Relaxed surfaces of Mo3AlSi2ON8H3 (Cm)

Miller indices refer to the conventional cell with roughly a = 5.1 Å, b = 8.8 Å, c = 8.0 Å, beta = 77.7°. A slab's termination, or an adsorbate's site, needn't be the most stable one. Unless it was free, the lattice is the bulk crystal's, which may come from another functional.

A (001) slab (2 Al, 6 H, 6 Mo, 16 N, 2 O and 4 Si atoms), relaxed in r2SCAN+D4 with the first 18 atoms held:
36
Lattice="5.0494 0 0 -2.525 4.3728 0 0 0 30.1741" pbc="T T F"
H 1.714 0.005 11.62
H -0.853 1.487 11.62
H 1.672 2.896 11.65
N 1.69 0.006 12.642
N -0.84 1.467 12.642
N 1.685 2.918 12.671
Mo 0.012 0.02 13.85
Mo 2.536 1.449 13.856
Mo -0.013 2.921 13.856
N 1.685 0.006 15.087
N -0.838 1.462 15.087
O 1.687 2.922 15.107
Si 1.686 0.006 16.853
Si -0.838 1.463 16.853
Al 1.686 2.92 16.943
N 3.321 0.089 17.358
N 0.796 1.379 17.358
N -1.583 2.92 17.358
O -0.5 0.868 7.269
N -1.196 2.071 7.585
Al -0.079 0.138 8.844
Si 2.637 1.565 8.913
Si -0.149 2.872 8.913
N 1.771 0.089 9.065
N 1.562 2.884 9.064
N -0.907 1.571 9.859
H -1.63 2.919 19.402
H 3.37 0.029 19.511
H 0.846 1.436 19.511
N -1.657 2.919 20.427
N 3.385 0.008 20.532
N 0.86 1.457 20.532
Mo -0.842 1.496 21.715
Mo 1.742 2.919 21.704
Mo -0.842 4.342 21.715
N -1.669 2.919 22.804

A (010) slab (3 Al, 9 H, 9 Mo, 24 N, 3 O and 6 Si atoms), relaxed in r2SCAN+D4:
54
Lattice="5.0492 0 0 -1.6769 7.797 0 0 0 26.41" pbc="T T F"
N 0.883 3.512 7.232
N 2.704 1.233 7.302
H 1.008 5.43 7.493
N 1 6.475 7.473
Mo 2.396 7.709 7.497
Si 2.318 2.854 7.573
Al -0.005 3.117 8.732
O 0.031 1.245 8.838
N 3.268 3.528 8.822
Mo -0.003 7.783 8.792
H 3.323 5.574 8.931
N 3.391 6.598 8.919
Mo 4.211 0.036 10.322
N 2.517 1.256 10.265
Si 2.504 3.031 10.29
N 0.863 3.524 10.348
H 0.851 5.603 10.32
N 0.842 6.628 10.304
Mo 1.674 0.047 11.733
Si -0.015 3.045 11.734
N 3.393 3.543 11.66
H 3.384 5.606 11.734
N -0.004 1.275 11.751
N 3.377 6.628 11.762
Mo 4.219 0.042 13.205
O 2.52 1.3 13.205
Al 2.503 3.137 13.205
N 0.72 3.547 13.205
H 0.809 5.64 13.205
N 0.84 6.661 13.205
N 3.377 6.628 14.648
Mo 1.674 0.047 14.677
N -0.004 1.275 14.659
Si -0.015 3.045 14.676
N 3.393 3.543 14.75
H 3.384 5.606 14.676
Mo 4.211 0.036 16.088
N 2.517 1.256 16.145
Si 2.504 3.031 16.12
N 0.863 3.524 16.062
H 0.851 5.603 16.09
N 0.842 6.628 16.106
H 3.323 5.574 17.479
N 3.391 6.598 17.491
O 0.031 1.245 17.572
N 3.268 3.528 17.588
Mo -0.003 7.783 17.618
Al -0.005 3.117 17.678
Si 2.318 2.854 18.837
H 1.008 5.43 18.917
N 1 6.475 18.937
Mo 2.396 7.709 18.913
N 2.704 1.233 19.108
N 0.883 3.512 19.177

A (001) slab (2 Al, 6 H, 6 Mo, 16 N, 2 O and 4 Si atoms), relaxed in r2SCAN+D4 with the first 12 atoms held:
36
Lattice="5.0494 0 0 -2.525 4.3728 0 0 0 28.1158" pbc="T T F"
Si 1.686 0.006 12.523
Si -0.838 1.463 12.523
Al 1.686 2.92 12.613
N 3.321 0.089 13.028
N 0.796 1.379 13.029
N -1.583 2.92 13.028
H 3.358 0.035 15.087
H 0.834 1.444 15.118
H -1.649 2.925 15.087
N 3.371 0.014 16.11
N 0.846 1.466 16.139
N -1.673 2.926 16.11
H 1.686 0.005 7.29
H -0.839 1.463 7.29
H 1.686 2.92 7.321
N 1.686 0.005 8.303
N -0.839 1.463 8.303
N 1.686 2.92 8.333
Mo 0.013 0.022 9.516
Mo 2.537 1.447 9.516
Mo -0.016 2.921 9.516
N 1.686 0.005 10.741
N -0.838 1.463 10.741
O 1.686 2.921 10.76
Mo 4.199 1.469 17.323
Mo 1.697 2.939 17.317
Mo -0.828 4.371 17.323
N 3.373 0.01 18.534
N -1.678 2.926 18.534
O 0.848 1.47 18.562
Si 3.373 0.01 20.345
Si -1.677 2.926 20.345
Al 0.848 1.468 20.474
N 2.63 1.468 20.786
N -0.044 3.012 20.786
N 2.481 4.297 20.786

A (111) slab (3 Al, 9 H, 9 Mo, 24 N, 3 O and 6 Si atoms), relaxed in r2SCAN+D4 with the first 18 atoms held:
54
Lattice="5.0494 0 0 1.686 8.326 0 0 0 26.4273" pbc="T T F"
Mo 0.825 1.539 11.385
N 1.634 5.359 11.6
Si 5.049 4.857 11.699
N 2.523 0.429 11.798
H 4.197 7.791 12.136
N 5.048 3.203 12.318
Mo 3.375 2.05 12.765
N 4.159 5.812 12.807
Si 2.525 5.368 13.063
N 5.053 0.914 13.176
H 1.714 8.282 13.534
N 2.525 3.714 13.682
Mo 0.85 2.557 14.102
N 1.78 6.352 14.251
Al 5.049 5.964 14.396
N 2.523 1.426 14.544
H 2.51 0.476 14.921
O 5.05 4.245 15.042
H 2.331 7.11 6.473
N 1.95 7.983 6.845
N 4.184 3.834 7.438
Mo 5.251 8.241 7.581
Si 2.732 3.236 7.844
N 2.488 1.563 8.021
Mo 0.672 0.451 8.701
N 1.659 4.222 8.683
Si 5.05 3.83 8.865
N 4.174 7.623 9.122
N 5.053 2.17 9.545
H 4.188 6.706 9.584
Mo 3.341 1.026 10.033
N 4.335 4.796 10.144
Al 2.538 4.463 10.286
N 6.694 8.185 10.496
O 2.518 2.722 10.943
H 1.593 7.254 10.92
Mo 3.346 3.071 15.477
N 4.173 6.919 15.679
Si 2.531 6.426 15.799
N 5.039 1.95 15.878
H 5.062 0.999 16.257
N 2.499 4.748 16.42
Mo 0.818 3.561 16.849
N 1.666 7.328 16.983
Si 5.037 7.038 17.216
N 2.528 2.518 17.319
N 4.947 5.243 17.584
H 2.563 1.558 17.722
Mo 3.508 4.225 18.132
N 4.302 7.957 18.379
N 4.98 2.908 18.51
Al 2.73 7.175 18.499
H 4.779 1.919 18.646
O 2.685 5.55 19.185

A (110) slab (3 Al, 9 H, 9 Mo, 24 N, 3 O and 6 Si atoms), relaxed in r2SCAN+D4 with the first 20 atoms held:
54
Lattice="5.0494 0 0 -0.8384 7.9311 0 0 0 27.2465" pbc="T T F"
Mo 3.35 0.006 11.359
O 0.001 1.235 11.589
Al 0 3.04 11.923
N 1.78 3.448 11.999
H 1.714 5.472 12.381
N 1.69 6.477 12.57
Mo 0.012 7.661 12.805
N 2.524 0.949 13.017
Si 2.524 2.685 13.34
N 4.159 3.166 13.515
H 4.196 5.2 13.838
N 4.209 6.209 14.006
Mo 2.536 7.405 14.211
N 0.001 0.682 14.449
Si 0 2.418 14.773
N 1.634 2.931 14.783
H 1.672 4.972 15.23
N 1.685 5.972 15.438
Mo -0.013 7.136 15.658
O 2.525 0.434 15.888
O 2.685 1.807 7.289
Al 2.711 3.532 7.678
N 4.281 4.317 7.671
H 4.165 6.239 8.179
N 4.198 7.257 8.41
Mo 3.539 0.689 8.534
N -0.114 1.802 8.92
Si -0.023 3.63 8.973
N 1.657 3.937 9.147
H 1.766 6.08 9.392
N 1.71 7.075 9.631
Mo 0.821 0.235 9.905
N 2.51 1.488 10.129
Si 2.529 3.253 10.463
N 4.166 3.774 10.506
H 4.194 5.768 10.929
N 4.2 6.768 11.162
Al 2.543 2.253 16.216
N 4.333 2.631 16.316
H 4.175 4.632 16.604
N 4.178 5.632 16.831
Mo 2.506 6.854 17.078
N 0 0.147 17.361
Si -0.005 1.893 17.737
N 1.66 2.309 17.841
H 1.626 4.341 18.019
N 1.65 5.326 18.29
Mo -0.168 6.537 18.494
Si 2.737 1.482 18.845
N 1.651 7.745 18.968
N 4.179 2.164 19.143
Mo 2.754 6.206 19.693
N -0.56 6.088 20.481
H -0.211 5.234 20.926
